Relaxed crystal structures

RbAg2I3 (Cmcm), relaxed in r2SCAN+rVV10:
{"group": "Cmcm", "cell": {"a": 11.057, "b": 14.211, "c": 5.763}, "sites": [["Rb", "4c", 0, 0.2118, 0.25], ["Ag", "8e", 0.3202, 0, 0], ["I", "4c", 0, 0.6153, 0.25], ["I", "8g", 0.1989, 0.8592, 0.25]]}

RbAg2Br3 (Cmcm), relaxed in r2SCAN+rVV10:
{"group": "Cmcm", "cell": {"a": 10.031, "b": 13.374, "c": 5.642}, "sites": [["Rb", "4c", 0, 0.2174, 0.25], ["Ag", "8e", 0.3097, 0, 0], ["Br", "4c", 0, 0.614, 0.25], ["Br", "8g", 0.1971, 0.8554, 0.25]]}

CsCu2Cl3 (Cmcm), relaxed in r2SCAN+rVV10:
{"group": "Cmcm", "cell": {"a": 9.157, "b": 11.671, "c": 5.49}, "sites": [["Cs", "4c", 0, 0.1719, 0.25], ["Cu", "8e", 0.3572, 0, 0], ["Cl", "4c", 0, 0.6272, 0.25], ["Cl", "8g", 0.2204, 0.8841, 0.25]]}

RbAg2Cl3 (Cmcm), relaxed in r2SCAN+rVV10:
{"group": "Cmcm", "cell": {"a": 9.343, "b": 12.838, "c": 5.56}, "sites": [["Rb", "4c", 0, 0.221, 0.25], ["Ag", "8e", 0.3, 0, 0], ["Cl", "4c", 0, 0.6105, 0.25], ["Cl", "8g", 0.1965, 0.8549, 0.25]]}
